Relaxed structures: R-3m LaSb5O12(10-14) on Pnma GeS(001)

1 cell of LaSb5O12(10-14) on 2 of GeS(001), with [1-210] along [010]; the film is strained by +4.8% and −1.1% in the plane and −1.3% along its normal. The learned potential PET-MAD placed the film on the substrate, for up to three pairs of terminations. DFT then relaxed up to 6 Å on each side of the interface, with the rest of the substrate held and the rest of the film rigid, and the same atoms of each slab alone.

The interface (40 Ge, 6 La, 72 O, 40 S and 30 Sb atoms), relaxed in r2SCAN+rVV10:
188
Lattice="7.2042 0 0 0 10.5188 0 0 0 60.48" pbc="T T F"
Ge 2.708 0.469 7.676
Ge 6.31 0.469 7.676
S 0.908 1.477 8.946
S 4.51 1.477 8.946
S 2.705 8.924 8.96
S 6.307 8.924 8.96
Ge 0.899 3.919 9.434
Ge 4.501 3.919 9.434
Ge 0.903 9.251 10.555
Ge 4.505 9.251 10.555
S 2.7 3.632 11.013
S 6.302 3.632 11.013
S 0.902 6.888 11.138
S 4.505 6.888 11.138
Ge 2.708 1.262 11.742
Ge 6.31 1.262 11.742
Ge 2.705 6.58 12.73
Ge 6.307 6.58 12.73
S 0.909 1.608 13.329
S 4.511 1.608 13.329
S 2.702 8.924 13.437
S 6.304 8.924 13.437
Ge 0.9 3.96 13.986
Ge 4.503 3.96 13.986
Ge 0.9 9.219 15.033
Ge 4.503 9.219 15.033
S 2.702 3.664 15.581
S 6.304 3.664 15.581
S 0.9 6.854 15.642
S 4.503 6.854 15.642
Ge 2.702 1.299 16.191
Ge 6.304 1.299 16.191
Ge 2.702 6.559 17.237
Ge 6.304 6.559 17.237
S 0.9 1.595 17.786
S 4.503 1.595 17.786
S 2.702 8.924 17.847
S 6.304 8.924 17.847
Ge 0.9 3.96 18.395
Ge 4.503 3.96 18.395
Ge 0.9 9.219 19.442
Ge 4.503 9.219 19.442
S 2.702 3.664 19.991
S 6.304 3.664 19.991
S 0.9 6.854 20.051
S 4.503 6.854 20.051
Ge 2.702 1.299 20.6
Ge 6.304 1.299 20.6
Ge 2.702 6.559 21.646
Ge 6.304 6.559 21.646
S 0.9 1.595 22.195
S 4.503 1.595 22.195
S 2.702 8.924 22.256
S 6.304 8.924 22.256
Ge 0.9 3.96 22.805
Ge 4.503 3.96 22.805
Ge 0.9 9.219 23.851
Ge 4.503 9.219 23.851
S 2.7 3.689 24.411
S 6.301 3.667 24.412
S 0.897 6.859 24.478
S 4.504 6.86 24.501
Ge 2.684 1.345 25.063
Ge 6.307 1.315 25.118
Ge 2.691 6.543 26.042
Ge 6.312 6.531 26.099
S 0.919 1.627 26.696
S 4.463 1.594 26.691
S 2.682 8.937 26.667
S 6.329 8.949 26.766
Ge 0.676 3.95 27.404
Ge 4.673 3.907 27.392
Ge 0.962 9.255 28.321
Ge 4.453 9.301 28.254
S 4.628 6.879 28.78
S 2.663 3.779 28.898
S 6.271 3.437 29.04
S 0.783 6.888 29.077
Ge 2.724 5.972 29.36
O 3.062 5.845 31.189
Sb 5.117 6.147 31.601
Sb 3.493 1.646 32.122
Ge 1.452 6.212 32.23
O 3.417 10.25 32.177
O 4.851 7.878 32.403
O 1.915 7.881 32.659
O 4.965 1.918 33.423
O 4.983 5.115 33.389
Sb 3.449 8.769 33.437
O 2.048 1.953 33.453
La 7.129 3.526 33.689
O 2.027 5.138 33.68
O 7.113 0.923 34.433
O 4.827 9.651 34.646
O 2.17 9.656 34.737
Sb 3.609 5.335 34.859
O 3.57 7.339 34.869
Sb 1.705 1.004 35.196
Sb 5.3 0.982 35.162
O 7.025 5.183 35.549
Sb 7.086 7.194 35.511
O 1.235 2.907 35.743
O 5.762 2.882 35.718
O 3.508 1.218 35.918
O 1.305 7.359 36.848
O 5.677 0.144 36.927
Sb 7.081 3.744 36.933
O 5.686 7.388 36.873
La 3.505 9.003 36.858
O 1.324 0.187 36.967
O 3.487 6.379 37.842
O 1.238 4.618 38.066
O 5.729 4.618 38.067
Sb 7.085 0.307 38.307
O 7.087 2.308 38.268
Sb 1.684 6.508 38.599
Sb 5.287 6.512 38.602
O 3.484 0.192 38.932
Sb 3.484 2.192 38.893
O 2.125 8.402 39.133
O 4.846 8.407 39.135
O 7.089 6.639 39.362
O 2.067 2.407 40.257
O 4.905 2.404 40.254
La 7.087 4.024 40.298
O 2.067 5.64 40.338
O 4.9 5.639 40.338
Sb 3.482 9.282 40.297
O 7.089 1.407 41.237
O 2.127 10.164 41.462
O 4.84 10.164 41.461
Sb 3.483 5.853 41.703
O 3.485 7.854 41.663
Sb 1.685 1.54 41.997
Sb 5.286 1.535 41.994
O 7.086 5.738 42.327
Sb 7.086 7.738 42.288
O 1.243 3.434 42.53
O 5.727 3.43 42.528
O 3.487 1.666 42.758
O 1.303 7.95 43.649
O 1.298 0.667 43.733
O 5.669 0.667 43.733
Sb 7.084 4.309 43.692
O 5.669 7.953 43.652
La 3.486 9.57 43.693
O 3.487 6.953 44.633
O 1.238 5.191 44.856
O 5.729 5.191 44.857
Sb 7.085 0.88 45.098
O 7.087 2.881 45.058
Sb 1.684 7.082 45.389
Sb 5.287 7.086 45.392
O 3.484 0.765 45.722
Sb 3.484 2.765 45.683
O 2.125 8.976 45.923
O 4.846 8.98 45.925
O 7.089 7.213 46.153
O 2.039 2.877 47.028
O 4.894 2.968 47.079
La 7.097 4.609 47.137
O 2.074 6.173 47.12
O 4.915 6.213 47.141
Sb 3.476 9.842 47.057
O 7.06 1.879 48.077
O 4.825 0.179 48.247
O 2.13 0.14 48.251
O 3.426 8.379 48.433
Sb 3.482 6.371 48.48
Sb 1.685 2.015 48.789
Sb 5.264 2.092 48.823
O 7.109 6.216 49.225
O 1.232 3.886 49.272
O 5.736 3.946 49.411
Sb 7.04 8.239 49.4
O 3.471 2.144 49.572
La 3.662 9.926 50.299
O 1.333 1.066 50.526
O 5.472 8.605 50.498
O 5.6 1.131 50.562
Sb 7.188 4.72 50.582
O 1.292 8.38 50.882
O 1.581 5.519 51.415
O 5.963 5.866 51.7
Sb 7.101 1.312 51.828
O 7.148 3.24 51.866
Sb 1.326 7.123 52.447
O 6.604 6.669 52.719

The strained slab of R-3m LaSb5O12(10-14) alone (6 La, 72 O and 30 Sb atoms), relaxed in r2SCAN+rVV10:
108
Lattice="7.2042 0 0 0 10.5188 0 0 0 34.56" pbc="T T F"
O 2.898 6.967 6.584
Sb 4.82 6.483 6.823
O 3.528 10.365 7.419
Sb 3.482 1.761 7.454
O 2.273 7.811 7.582
O 5.133 8.072 7.849
O 4.835 5.26 8.409
O 1.992 1.957 8.723
O 4.917 2.019 8.748
Sb 3.553 8.888 8.704
O 1.856 5.003 8.819
La 0.057 3.672 8.984
O 7.059 0.95 9.721
Sb 3.421 5.368 9.908
O 2.119 9.683 9.88
O 4.811 9.73 10
O 3.467 7.389 10.056
Sb 1.648 1.008 10.466
Sb 5.269 1.082 10.485
O 7.01 5.236 10.85
Sb 7.064 7.241 10.799
O 1.208 2.913 11.049
O 5.72 2.951 11.028
O 3.445 1.228 11.196
O 1.285 7.4 12.138
La 3.471 9.015 12.138
O 1.271 0.145 12.21
O 5.625 0.226 12.247
Sb 7.054 3.777 12.225
O 5.658 7.434 12.156
O 3.463 6.409 13.129
O 1.214 4.647 13.352
O 5.705 4.647 13.353
Sb 7.061 0.337 13.594
O 7.064 2.338 13.555
Sb 1.661 6.538 13.886
Sb 5.264 6.542 13.889
O 3.46 0.222 14.218
Sb 3.461 2.221 14.179
O 2.101 8.432 14.42
O 4.822 8.437 14.422
O 7.065 6.669 14.649
O 2.043 2.437 15.544
O 4.881 2.434 15.54
La 7.064 4.054 15.585
O 2.043 5.67 15.625
O 4.876 5.669 15.624
Sb 3.459 9.311 15.584
O 7.065 1.436 16.524
O 2.103 10.193 16.749
O 4.816 10.193 16.747
Sb 3.459 5.882 16.989
O 3.462 7.884 16.95
Sb 1.662 1.569 17.284
Sb 5.263 1.565 17.281
O 7.062 5.768 17.613
Sb 7.063 7.767 17.574
O 1.22 3.464 17.817
O 5.704 3.459 17.815
O 3.463 1.696 18.044
O 1.28 7.98 18.935
O 5.646 7.982 18.939
O 1.274 0.696 19.02
O 5.645 0.697 19.02
Sb 7.061 4.338 18.979
La 3.462 9.6 18.98
O 3.463 6.982 19.919
O 1.214 5.221 20.142
O 5.705 5.221 20.144
O 7.064 2.911 20.345
Sb 7.061 0.91 20.384
Sb 1.661 7.111 20.676
Sb 5.264 7.115 20.679
O 3.46 0.795 21.008
Sb 3.461 2.794 20.97
O 2.101 9.005 21.21
O 4.822 9.01 21.212
O 7.065 7.242 21.439
O 2.015 2.907 22.314
Sb 3.453 9.872 22.344
O 4.871 2.997 22.366
La 7.074 4.639 22.423
O 2.051 6.202 22.406
O 4.892 6.242 22.427
O 7.036 1.908 23.363
O 2.107 0.169 23.538
O 4.802 0.208 23.534
O 3.402 8.409 23.719
Sb 3.459 6.4 23.767
Sb 1.662 2.044 24.076
Sb 5.241 2.122 24.109
O 7.086 6.246 24.512
O 1.209 3.915 24.558
O 5.713 3.975 24.697
Sb 7.017 8.269 24.686
O 3.447 2.173 24.859
La 3.638 9.956 25.586
O 1.309 1.096 25.812
O 5.577 1.161 25.848
O 5.448 8.635 25.785
Sb 7.165 4.75 25.869
O 1.268 8.409 26.168
O 1.557 5.549 26.701
O 5.939 5.896 26.986
Sb 7.078 1.342 27.114
O 7.124 3.27 27.152
Sb 1.302 7.152 27.733
O 6.581 6.699 28.005
